Relaxed structures from a DFT study of hexafluoroacetylacetone (enol) adsorbed on α-cristobalite SiO2(101) with 4.9 Si-CH3 per nm²

They can include metastable forms and reference structures, such as a clean host or a free molecule. Learned potentials proposed many of the starting structures, and made any amorphous part.

A slab (C13F6H34O58Si32), relaxed in r2SCAN+rVV10 with the first 40 atoms held:
143
Lattice="12.8567 0 0 -2.0524 12.6918 0 0 0 30" pbc="T T F"
H 7.08 2.814 5
H 3.353 5.987 5
H -0.375 9.16 5
H 8.755 12.333 5
H 1.73 0.184 5.474
H 10.859 3.357 5.474
H 7.132 6.53 5.474
H 3.405 9.703 5.474
O 5.86 1.102 6.332
O 2.133 4.275 6.332
O 11.262 7.448 6.332
O 7.535 10.621 6.332
Si 6.589 2.542 6.355
Si 2.862 5.715 6.355
Si -0.866 8.888 6.355
Si 8.264 12.061 6.355
Si 2.254 0.294 6.843
O 9.267 0.518 6.773
Si 11.383 3.467 6.843
O 5.539 3.691 6.773
Si 7.656 6.64 6.843
O 1.812 6.864 6.773
Si 3.929 9.813 6.843
O 10.941 10.037 6.773
O 0 2.816 6.898
O 9.129 5.989 6.898
O 5.402 9.162 6.898
O 1.675 12.335 6.898
Si 5.232 0.017 7.345
O 2.383 1.84 7.29
Si 1.505 3.19 7.345
O 11.512 5.013 7.29
Si 10.634 6.363 7.345
O 7.785 8.186 7.29
Si 6.907 9.536 7.345
O 4.058 11.358 7.29
O 7.806 2.577 7.414
O 4.078 5.75 7.414
O 0.351 8.923 7.414
O 9.48 12.096 7.414
Si 9.104 1.719 7.844
Si 5.375 4.893 7.84
Si 1.648 8.066 7.842
Si 10.778 11.239 7.841
O 10.408 2.673 7.866
O 6.68 5.845 7.865
O 2.953 9.018 7.865
O -0.774 12.191 7.865
O 5.274 0.629 8.843
O 1.553 3.821 8.835
O 10.672 6.977 8.841
O 6.949 10.152 8.84
O 8.911 1.123 9.332
O 5.155 4.29 9.317
O 1.437 7.468 9.323
O 10.562 10.642 9.32
Si 4.751 0.353 10.344
O 0.28 2.088 10.31
Si 1.019 3.525 10.327
Si 10.141 6.702 10.34
Si 6.421 9.874 10.338
O 9.397 5.269 10.366
O 5.666 8.449 10.364
O 1.96 11.611 10.377
Si 9.552 1.274 10.806
O 3.711 1.508 10.777
O 7.275 3.754 10.8
Si 5.812 4.437 10.783
O -0.026 4.67 10.778
O 3.552 6.93 10.82
Si 2.086 7.606 10.794
O 9.104 7.86 10.77
O -0.171 10.106 10.806
Si -1.639 10.778 10.788
O 5.385 11.04 10.761
O 11.021 0.609 10.869
O 5.969 5.988 11.217
O 2.235 9.154 11.245
O -1.482 12.329 11.229
Si 12.53 0.987 11.336
O 9.687 2.821 11.256
Si 5.042 7.318 11.344
O 5.972 0.399 11.408
O 2.227 3.55 11.406
Si 8.754 4.152 11.35
O 11.361 6.733 11.403
O 7.634 9.912 11.406
Si 1.311 10.488 11.352
O 4.846 3.687 11.835
O 1.121 6.84 11.836
O 10.257 10.015 11.83
O 8.589 0.503 11.853
Si 3.548 2.713 11.854
Si -0.187 5.88 11.853
Si 8.946 9.062 11.857
Si 5.226 12.231 11.851
C 12.575 1.633 13.072
C 8.624 4.727 13.095
C 4.964 7.882 13.099
C 1.205 11.066 13.101
H 0.472 2.412 13.191
H 7.826 5.467 13.174
H 4.136 8.583 13.223
H 0.393 11.789 13.197
H 11.61 2.065 13.348
H 5.878 8.381 13.424
H 2.122 11.546 13.447
H 9.541 5.179 13.474
C 3.375 2.092 13.579
C -0.385 5.261 13.576
H 7.993 7.62 13.607
C 8.738 8.413 13.567
H 4.229 10.864 13.645
C 5.041 11.587 13.567
H 2.558 1.38 13.686
H 8.364 3.885 13.74
H 11.692 4.504 13.653
H -0.043 0.833 13.775
H 4.785 7.032 13.762
H 0.984 10.227 13.766
H 4.299 1.595 13.884
H 0.551 4.819 13.926
H 9.682 8.008 13.937
H 5.963 11.087 13.874
H 9.519 0.582 14.092
H 8.424 9.212 14.239
O 8.499 11.914 14.202
H 3.199 2.921 14.269
H -0.639 6.082 14.251
H 4.843 12.4 14.27
O 9.235 1.41 14.579
F 10.813 10.645 14.684
C 9.067 12.144 15.27
C 9.895 1.461 15.706
C 10.187 11.181 15.724
F 10.151 3.781 15.911
C 10.815 0.553 16.129
C 9.582 2.717 16.499
F 9.656 10.19 16.462
F -1.76 11.813 16.485
F 8.265 2.932 16.556
H 11.331 0.694 17.065
F 10.052 2.637 17.748

A slab (C13F6H34O58Si32), relaxed in r2SCAN+rVV10 with the first 40 atoms held:
143
Lattice="12.8567 0 0 -2.0524 12.6918 0 0 0 30" pbc="T T F"
H 7.08 2.814 5
H 3.353 5.987 5
H -0.375 9.16 5
H 8.755 12.333 5
H 1.73 0.184 5.474
H 10.859 3.357 5.474
H 7.132 6.53 5.474
H 3.405 9.703 5.474
O 5.86 1.102 6.332
O 2.133 4.275 6.332
O 11.262 7.448 6.332
O 7.535 10.621 6.332
Si 6.589 2.542 6.355
Si 2.862 5.715 6.355
Si -0.866 8.888 6.355
Si 8.264 12.061 6.355
Si 2.254 0.294 6.843
O 9.267 0.518 6.773
Si 11.383 3.467 6.843
O 5.539 3.691 6.773
Si 7.656 6.64 6.843
O 1.812 6.864 6.773
Si 3.929 9.813 6.843
O 10.941 10.037 6.773
O 0 2.816 6.898
O 9.129 5.989 6.898
O 5.402 9.162 6.898
O 1.675 12.335 6.898
Si 5.232 0.017 7.345
O 2.383 1.84 7.29
Si 1.505 3.19 7.345
O 11.512 5.013 7.29
Si 10.634 6.363 7.345
O 7.785 8.186 7.29
Si 6.907 9.536 7.345
O 4.058 11.358 7.29
O 7.806 2.577 7.414
O 4.078 5.75 7.414
O 0.351 8.923 7.414
O 9.48 12.096 7.414
Si 9.103 1.72 7.84
Si 5.376 4.892 7.844
Si 1.648 8.066 7.841
Si 10.778 11.239 7.842
O 10.408 2.672 7.866
O 6.681 5.846 7.865
O 2.953 9.018 7.865
O -0.774 12.192 7.865
O 5.274 0.634 8.84
O 1.545 3.803 8.843
O 10.685 6.996 8.834
O 6.947 10.147 8.842
O 8.887 1.121 9.32
O 5.179 4.295 9.33
O 1.431 7.464 9.319
O 10.566 10.644 9.325
Si 4.743 0.356 10.337
Si 1.023 3.529 10.344
O 9.404 5.271 10.308
Si 10.148 6.705 10.326
Si 6.416 9.876 10.342
O 0.281 2.097 10.38
O 5.669 8.447 10.376
O 1.946 11.617 10.361
O 11.007 0.588 10.809
Si 9.542 1.268 10.787
O 3.7 1.512 10.761
Si 5.823 4.442 10.803
O -0.017 4.684 10.776
O 3.549 6.929 10.807
Si 2.086 7.61 10.786
O 9.105 7.853 10.772
O -0.174 10.109 10.82
Si -1.641 10.784 10.795
O 5.387 11.045 10.764
O 7.294 3.777 10.855
O 9.705 2.821 11.217
O 2.241 9.161 11.222
O -1.494 12.332 11.246
Si 8.799 4.164 11.327
O 5.958 5.989 11.252
Si 1.317 10.492 11.345
O 5.957 0.398 11.406
Si 12.49 0.973 11.354
O 2.247 3.576 11.405
O 11.354 6.726 11.406
Si 5.029 7.323 11.357
O 7.636 9.912 11.407
O 8.575 0.52 11.838
Si 3.549 2.709 11.849
O 4.871 3.654 11.847
O 1.116 6.862 11.836
O 10.252 10.019 11.839
Si -0.181 5.889 11.855
Si 8.945 9.058 11.853
Si 5.221 12.242 11.852
C 12.376 1.551 13.104
C 8.821 4.794 13.068
C 4.91 7.886 13.106
C 1.24 11.062 13.098
H 11.544 2.252 13.2
H 9.581 5.563 13.213
H 4.104 8.616 13.201
H 0.442 11.799 13.21
H 7.855 5.231 13.33
H 0.422 2.057 13.445
H 2.17 11.52 13.434
H 5.827 8.347 13.477
C 3.353 2.065 13.564
C -0.358 5.266 13.578
H 7.973 7.669 13.645
C 8.75 8.429 13.573
H 4.295 10.785 13.605
C 5.02 11.597 13.563
H 2.493 1.402 13.653
H 11.684 4.549 13.68
H 4.668 7.034 13.743
H 12.18 0.708 13.77
H 9.038 3.981 13.763
H 1.016 10.22 13.757
H 4.238 1.494 13.853
H 0.567 4.774 13.887
H 9.688 7.987 13.919
H 5.972 11.216 13.94
H 5.984 3.307 14.14
H 4.683 12.388 14.234
O 6.643 2.572 14.33
H 3.229 2.887 14.273
H -0.542 6.093 14.268
H 8.494 9.244 14.255
O 5.354 4.749 14.711
F 9.045 1.486 14.79
C 7.268 2.89 15.432
C 6.033 4.914 15.726
C 8.306 1.856 15.837
F 6.692 7.146 16.084
C 7.036 4.006 16.179
F 7.699 0.763 16.328
F 4.595 6.684 16.392
C 5.83 6.214 16.529
F 9.121 2.332 16.785
H 7.606 4.196 17.073
F 6.07 6.029 17.837

A slab (C13F6H34O58Si32), relaxed in r2SCAN+rVV10 with the first 40 atoms held:
143
Lattice="12.8567 0 0 -2.0524 12.6918 0 0 0 30" pbc="T T F"
H 7.08 2.814 5
H 3.353 5.987 5
H -0.375 9.16 5
H 8.755 12.333 5
H 1.73 0.184 5.474
H 10.859 3.357 5.474
H 7.132 6.53 5.474
H 3.405 9.703 5.474
O 5.86 1.102 6.332
O 2.133 4.275 6.332
O 11.262 7.448 6.332
O 7.535 10.621 6.332
Si 6.589 2.542 6.355
Si 2.862 5.715 6.355
Si -0.866 8.888 6.355
Si 8.264 12.061 6.355
Si 2.254 0.294 6.843
O 9.267 0.518 6.773
Si 11.383 3.467 6.843
O 5.539 3.691 6.773
Si 7.656 6.64 6.843
O 1.812 6.864 6.773
Si 3.929 9.813 6.843
O 10.941 10.037 6.773
O 0 2.816 6.898
O 9.129 5.989 6.898
O 5.402 9.162 6.898
O 1.675 12.335 6.898
Si 5.232 0.017 7.345
O 2.383 1.84 7.29
Si 1.505 3.19 7.345
O 11.512 5.013 7.29
Si 10.634 6.363 7.345
O 7.785 8.186 7.29
Si 6.907 9.536 7.345
O 4.058 11.358 7.29
O 7.806 2.577 7.414
O 4.078 5.75 7.414
O 0.351 8.923 7.414
O 9.48 12.096 7.414
Si 9.102 1.72 7.84
Si 5.375 4.893 7.842
Si 1.648 8.066 7.841
Si 10.779 11.239 7.844
O 10.408 2.671 7.866
O 6.68 5.846 7.865
O 2.954 9.018 7.865
O -0.774 12.192 7.865
O 5.281 0.647 8.835
O 1.542 3.807 8.841
O 10.676 6.98 8.839
O 6.948 10.149 8.843
O 8.881 1.117 9.317
O 5.163 4.296 9.323
O 1.432 7.468 9.32
O 10.585 10.644 9.333
Si 4.746 0.354 10.327
Si 1.012 3.53 10.34
Si 10.149 6.703 10.338
Si 6.425 9.873 10.344
O 1.954 11.609 10.312
O 0.269 2.097 10.362
O 9.394 5.278 10.364
O 5.686 8.439 10.377
O 11.003 0.583 10.797
Si 9.539 1.265 10.782
O 3.702 1.499 10.776
O 7.279 3.76 10.819
Si 5.813 4.434 10.794
O -0.024 4.687 10.774
O 3.556 6.934 10.805
Si 2.088 7.607 10.788
O 9.113 7.868 10.762
Si -1.631 10.796 10.807
O 5.384 11.028 10.776
O -0.163 10.13 10.87
O 9.695 2.816 11.216
O 5.961 5.982 11.245
O 2.245 9.159 11.226
Si 12.481 0.983 11.348
Si 8.769 4.147 11.344
Si 1.347 10.507 11.337
O -1.497 12.343 11.259
O 5.955 0.378 11.406
O 2.233 3.561 11.402
O 11.363 6.741 11.405
Si 5.038 7.317 11.352
O 7.646 9.92 11.408
O 8.574 0.514 11.834
O 4.849 3.668 11.837
O 1.128 6.846 11.833
Si 3.541 2.708 11.853
Si -0.182 5.892 11.859
Si 8.952 9.06 11.851
O 10.262 10.024 11.854
Si 5.223 12.233 11.854
C 12.346 1.57 13.088
C 8.691 4.711 13.099
C 4.929 7.893 13.102
C 1.392 11.148 13.075
H 11.564 2.329 13.151
H 7.863 5.411 13.222
H 4.114 8.614 13.198
H 2.15 11.922 13.197
H 0.43 11.585 13.349
H 9.604 5.211 13.423
H 5.844 8.376 13.448
H 0.412 2.004 13.474
H 2.562 1.329 13.648
C 3.342 2.087 13.575
H 11.718 4.466 13.624
C -0.389 5.255 13.573
H 7.951 7.693 13.642
C 8.764 8.415 13.567
C 5.051 11.611 13.579
H 12.059 0.739 13.735
H 4.235 10.897 13.686
H 8.513 3.861 13.761
H 4.711 7.054 13.765
H 1.625 10.344 13.774
H 4.277 1.644 13.925
H 0.554 4.849 13.944
H 9.685 7.915 13.875
H 5.976 11.117 13.884
H 11.144 10.161 14.088
H -0.697 6.062 14.239
O -0.682 8.804 14.219
H 3.087 2.906 14.251
H 8.564 9.227 14.269
H 4.873 12.439 14.269
O 10.856 10.993 14.564
F 1.638 7.554 14.726
C -0.123 9.044 15.289
C -1.35 11.056 15.696
C 0.99 8.08 15.759
F 0.995 0.68 15.907
C -0.432 10.153 16.135
F 0.446 7.081 16.477
F 1.884 8.706 16.543
C -1.667 12.32 16.476
F 9.876 12.559 16.488
H 0.075 10.303 17.074
F -1.242 12.233 17.741

A slab (C13F6H34O58Si32), relaxed in r2SCAN+rVV10 with the first 40 atoms held:
143
Lattice="12.8567 0 0 -2.0524 12.6918 0 0 0 30" pbc="T T F"
H 7.08 2.814 5
H 3.353 5.987 5
H -0.375 9.16 5
H 8.755 12.333 5
H 1.73 0.184 5.474
H 10.859 3.357 5.474
H 7.132 6.53 5.474
H 3.405 9.703 5.474
O 5.86 1.102 6.332
O 2.133 4.275 6.332
O 11.262 7.448 6.332
O 7.535 10.621 6.332
Si 6.589 2.542 6.355
Si 2.862 5.715 6.355
Si -0.866 8.888 6.355
Si 8.264 12.061 6.355
Si 2.254 0.294 6.843
O 9.267 0.518 6.773
Si 11.383 3.467 6.843
O 5.539 3.691 6.773
Si 7.656 6.64 6.843
O 1.812 6.864 6.773
Si 3.929 9.813 6.843
O 10.941 10.037 6.773
O 0 2.816 6.898
O 9.129 5.989 6.898
O 5.402 9.162 6.898
O 1.675 12.335 6.898
Si 5.232 0.017 7.345
O 2.383 1.84 7.29
Si 1.505 3.19 7.345
O 11.512 5.013 7.29
Si 10.634 6.363 7.345
O 7.785 8.186 7.29
Si 6.907 9.536 7.345
O 4.058 11.358 7.29
O 7.806 2.577 7.414
O 4.078 5.75 7.414
O 0.351 8.923 7.414
O 9.48 12.096 7.414
Si 9.104 1.719 7.845
Si 5.375 4.893 7.84
Si 1.648 8.066 7.842
Si 10.777 11.239 7.84
O 10.408 2.672 7.866
O 6.68 5.845 7.865
O 2.953 9.018 7.865
O -0.774 12.191 7.865
O 5.272 0.63 8.842
O 1.556 3.821 8.835
O 10.672 6.98 8.841
O 6.95 10.154 8.84
O 8.905 1.125 9.332
O 5.155 4.29 9.318
O 1.436 7.471 9.325
O 10.56 10.641 9.32
Si 4.75 0.357 10.344
O 0.275 2.098 10.313
Si 1.02 3.531 10.327
Si 10.144 6.701 10.34
Si 6.418 9.874 10.336
O 9.403 5.268 10.36
O 5.67 8.446 10.359
O 1.956 11.617 10.38
Si 9.548 1.271 10.807
O 3.71 1.513 10.775
O 7.277 3.759 10.799
Si 5.813 4.438 10.783
O -0.023 4.68 10.772
O 3.551 6.936 10.82
Si 2.085 7.612 10.795
O 9.11 7.862 10.775
O -0.175 10.108 10.807
Si -1.64 10.786 10.787
O 5.377 11.033 10.761
O 11.018 0.606 10.857
O 5.967 5.989 11.218
O 2.232 9.16 11.245
O -1.48 12.339 11.22
Si 12.524 0.991 11.331
O 9.681 2.817 11.26
Si 8.756 4.155 11.349
Si 5.042 7.32 11.343
O 5.974 0.404 11.404
O 2.226 3.554 11.407
O 11.363 6.736 11.405
O 7.633 9.914 11.405
Si 1.307 10.493 11.354
O 4.846 3.688 11.835
O 1.121 6.848 11.839
O 10.251 10.034 11.836
Si 5.221 12.228 11.849
O 8.596 0.483 11.851
Si 3.548 2.716 11.855
Si -0.184 5.884 11.853
Si 8.948 9.067 11.856
C 12.543 1.62 13.072
C 8.629 4.746 13.087
C 4.967 7.888 13.097
C 1.191 11.069 13.104
H 0.46 2.374 13.223
H 7.855 5.513 13.151
H 4.161 8.614 13.214
H 0.352 11.761 13.203
H 11.583 2.077 13.324
H 5.894 8.359 13.427
H 2.089 11.585 13.444
H 9.557 5.171 13.472
C 3.371 2.092 13.578
H 11.699 4.497 13.646
C -0.379 5.256 13.573
H 8.007 7.652 13.642
C 8.752 8.443 13.575
H 4.159 10.915 13.642
C 5.018 11.581 13.562
H 2.561 1.371 13.678
H 8.335 3.916 13.731
H -0.121 0.803 13.768
H 4.759 7.043 13.758
H 1.006 10.223 13.771
H 4.299 1.605 13.888
H 0.558 4.812 13.917
H 9.7 8.043 13.942
H 5.903 11.013 13.857
H 9.629 0.224 14.142
H 8.449 9.253 14.239
H 3.182 2.918 14.268
H -0.633 6.07 14.255
H 4.884 12.401 14.271
O 8.234 12.186 14.351
O 8.984 1.673 14.698
F 10.633 11.108 14.861
C 8.843 12.517 15.458
C 9.653 1.848 15.718
C 9.869 11.482 15.89
F 10.304 4.083 16.082
C 10.654 0.948 16.19
F 8.202 3.621 16.353
F 9.248 10.391 16.366
C 9.434 3.152 16.514
F 10.663 11.957 16.855
H 11.211 1.147 17.09
F 9.65 2.97 17.827

A slab (C13F6H34O58Si32), relaxed in r2SCAN+rVV10 with the first 40 atoms held:
143
Lattice="12.8567 0 0 -2.0524 12.6918 0 0 0 30" pbc="T T F"
H 7.08 2.814 5
H 3.353 5.987 5
H -0.375 9.16 5
H 8.755 12.333 5
H 1.73 0.184 5.474
H 10.859 3.357 5.474
H 7.132 6.53 5.474
H 3.405 9.703 5.474
O 5.86 1.102 6.332
O 2.133 4.275 6.332
O 11.262 7.448 6.332
O 7.535 10.621 6.332
Si 6.589 2.542 6.355
Si 2.862 5.715 6.355
Si -0.866 8.888 6.355
Si 8.264 12.061 6.355
Si 2.254 0.294 6.843
O 9.267 0.518 6.773
Si 11.383 3.467 6.843
O 5.539 3.691 6.773
Si 7.656 6.64 6.843
O 1.812 6.864 6.773
Si 3.929 9.813 6.843
O 10.941 10.037 6.773
O 0 2.816 6.898
O 9.129 5.989 6.898
O 5.402 9.162 6.898
O 1.675 12.335 6.898
Si 5.232 0.017 7.345
O 2.383 1.84 7.29
Si 1.505 3.19 7.345
O 11.512 5.013 7.29
Si 10.634 6.363 7.345
O 7.785 8.186 7.29
Si 6.907 9.536 7.345
O 4.058 11.358 7.29
O 7.806 2.577 7.414
O 4.078 5.75 7.414
O 0.351 8.923 7.414
O 9.48 12.096 7.414
Si 9.102 1.72 7.84
Si 5.375 4.893 7.843
Si 1.648 8.065 7.84
Si 10.777 11.238 7.845
O 10.408 2.672 7.865
O 6.68 5.846 7.865
O 2.954 9.017 7.865
O -0.774 12.189 7.867
O 5.283 0.656 8.832
O 1.549 3.81 8.838
O 10.691 6.972 8.842
O 6.942 10.155 8.839
O 8.883 1.115 9.316
O 5.164 4.302 9.327
O 1.427 7.468 9.318
O 10.577 10.646 9.34
Si 4.74 0.367 10.322
Si 1.013 3.539 10.336
Si 10.161 6.716 10.342
Si 6.423 9.894 10.343
O 1.939 11.626 10.29
O 0.254 2.115 10.351
O 9.375 5.311 10.388
O 5.697 8.456 10.402
O 9.152 7.919 10.732
O 10.998 0.593 10.809
Si 9.537 1.279 10.782
O 3.698 1.514 10.771
O 7.275 3.772 10.828
Si 5.808 4.444 10.801
O -0.014 4.711 10.759
O 3.556 6.949 10.796
Si 2.088 7.62 10.782
Si -1.628 10.823 10.805
O 5.387 11.049 10.775
O -0.169 10.142 10.879
O 9.697 2.835 11.194
O 5.956 5.994 11.249
O 2.245 9.176 11.204
Si 1.351 10.525 11.324
O -1.5 12.366 11.252
O 5.943 0.383 11.407
Si 12.474 1.01 11.357
O 2.227 3.568 11.404
Si 8.765 4.158 11.354
O 11.366 6.745 11.422
Si 5.033 7.327 11.361
O 7.663 9.961 11.387
O 8.561 0.543 11.835
O 4.841 3.68 11.84
O 1.128 6.873 11.839
Si 8.948 9.082 11.837
Si 3.535 2.714 11.86
Si -0.169 5.897 11.861
O 10.268 10.061 11.891
Si 5.219 12.252 11.858
C 12.358 1.607 13.088
C 8.698 4.69 13.117
C 4.9 7.894 13.112
C 1.399 11.169 13.052
H 11.516 2.298 13.171
H 4.043 8.564 13.212
H 2.267 11.808 13.219
H 7.892 5.412 13.258
H 0.511 11.77 13.257
H 0.395 2.129 13.429
H 9.626 5.154 13.453
H 5.782 8.435 13.458
C 8.718 8.395 13.527
C 3.337 2.091 13.579
C -0.327 5.234 13.57
H 7.838 7.751 13.56
H 10.829 10.417 13.585
C 5.061 11.623 13.581
H 2.509 1.387 13.672
H 11.744 4.484 13.652
F -0.734 8.616 13.745
H 4.288 10.861 13.681
H 12.188 0.78 13.779
H 8.495 3.832 13.762
H 4.737 7.043 13.777
H 9.576 7.786 13.813
H 1.448 10.356 13.777
H 4.249 1.587 13.907
H 0.612 4.76 13.864
H 6.01 11.183 13.895
H 3.149 2.917 14.269
H -0.538 6.028 14.288
H 8.587 9.179 14.276
H 4.829 12.437 14.271
O 11.033 10.974 14.374
C -0.703 8.948 15.049
C -0.957 10.438 15.211
F 0.476 8.567 15.544
F 11.2 8.23 15.669
O 0.873 0.622 15.808
C -0.305 11.123 16.175
C -0.387 12.561 16.328
F 3.994 0.219 16.669
H 0.398 10.58 16.789
C 2.787 0.458 17.225
F 2.657 1.768 17.384
F 0.733 12.57 18.441

A slab (C8H32O56Si32), relaxed in r2SCAN+rVV10 with the first 40 atoms held:
128
Lattice="12.8567 0 0 -2.0524 12.6918 0 0 0 26" pbc="T T F"
H 7.08 2.814 5
H 3.353 5.987 5
H -0.375 9.16 5
H 8.755 12.333 5
H 1.73 0.184 5.474
H 10.859 3.357 5.474
H 7.132 6.53 5.474
H 3.405 9.703 5.474
O 5.86 1.102 6.332
O 2.133 4.275 6.332
O 11.262 7.448 6.332
O 7.535 10.621 6.332
Si 6.589 2.542 6.355
Si 2.862 5.715 6.355
Si -0.866 8.888 6.355
Si 8.264 12.061 6.355
Si 2.254 0.294 6.843
O 9.267 0.518 6.773
Si 11.383 3.467 6.843
O 5.539 3.691 6.773
Si 7.656 6.64 6.843
O 1.812 6.864 6.773
Si 3.929 9.813 6.843
O 10.941 10.037 6.773
O 0 2.816 6.898
O 9.129 5.989 6.898
O 5.402 9.162 6.898
O 1.675 12.335 6.898
Si 5.232 0.017 7.345
O 2.383 1.84 7.29
Si 1.505 3.19 7.345
O 11.512 5.013 7.29
Si 10.634 6.363 7.345
O 7.785 8.186 7.29
Si 6.907 9.536 7.345
O 4.058 11.358 7.29
O 7.806 2.577 7.414
O 4.078 5.75 7.414
O 0.351 8.923 7.414
O 9.48 12.096 7.414
Si 9.103 1.72 7.841
Si 5.375 4.893 7.841
Si 1.648 8.066 7.841
Si 10.778 11.239 7.841
O 10.408 2.672 7.865
O 6.68 5.846 7.865
O 2.954 9.018 7.865
O -0.774 12.191 7.865
O 5.276 0.632 8.842
O 1.548 3.805 8.842
O 10.678 6.979 8.841
O 6.951 10.151 8.842
O 8.891 1.121 9.321
O 5.163 4.294 9.321
O 1.436 7.467 9.321
O 10.566 10.641 9.322
Si 4.744 0.361 10.341
Si 1.017 3.535 10.341
Si 10.146 6.709 10.34
Si 6.419 9.882 10.34
O 0.264 2.109 10.366
O 9.392 5.283 10.364
O 5.665 8.456 10.367
O 1.939 11.627 10.364
O 11.006 0.59 10.82
Si 9.543 1.273 10.789
O 3.711 1.526 10.767
O 7.279 3.763 10.819
Si 5.816 4.445 10.789
O -0.016 4.699 10.767
O 3.552 6.936 10.819
Si 2.089 7.617 10.789
O 9.113 7.873 10.766
O -0.176 10.11 10.82
Si -1.639 10.792 10.79
O 5.387 11.047 10.765
O 9.698 2.825 11.222
O 5.97 5.997 11.222
O 2.243 9.169 11.223
O -1.485 12.343 11.225
Si 12.494 0.98 11.347
Si 8.768 4.153 11.345
Si 5.04 7.325 11.347
Si 1.314 10.498 11.346
O 5.956 0.393 11.415
O 2.23 3.567 11.413
O 11.359 6.74 11.413
O 7.632 9.914 11.413
O 8.573 0.526 11.84
O 4.847 3.696 11.84
O 1.119 6.87 11.84
O 10.249 10.043 11.841
Si 3.549 2.723 11.854
Si -0.179 5.896 11.854
Si 8.95 9.07 11.854
Si 5.224 12.243 11.854
C 12.409 1.549 13.1
C 8.684 4.722 13.099
C 4.956 7.89 13.101
C 1.232 11.068 13.098
H 11.579 2.249 13.216
H 7.856 5.423 13.216
H 4.119 8.58 13.224
H 0.432 11.802 13.208
H 0.462 2.054 13.426
H 9.595 5.226 13.423
H 5.862 8.405 13.423
H 2.159 11.532 13.435
C 3.38 2.09 13.575
C -0.349 5.261 13.573
C 8.779 8.433 13.573
C 5.06 11.604 13.573
H 2.566 1.373 13.677
H 11.705 4.531 13.67
H 7.974 7.705 13.668
H 4.27 10.859 13.667
H 12.229 0.702 13.765
H 8.505 3.875 13.764
H 4.79 7.04 13.766
H 1.009 10.227 13.76
H 4.305 1.592 13.874
H 0.582 4.778 13.879
H 9.709 7.948 13.879
H 5.999 11.137 13.879
H 3.202 2.912 14.271
H -0.545 6.08 14.269
H 8.584 9.252 14.269
H 4.848 12.418 14.269
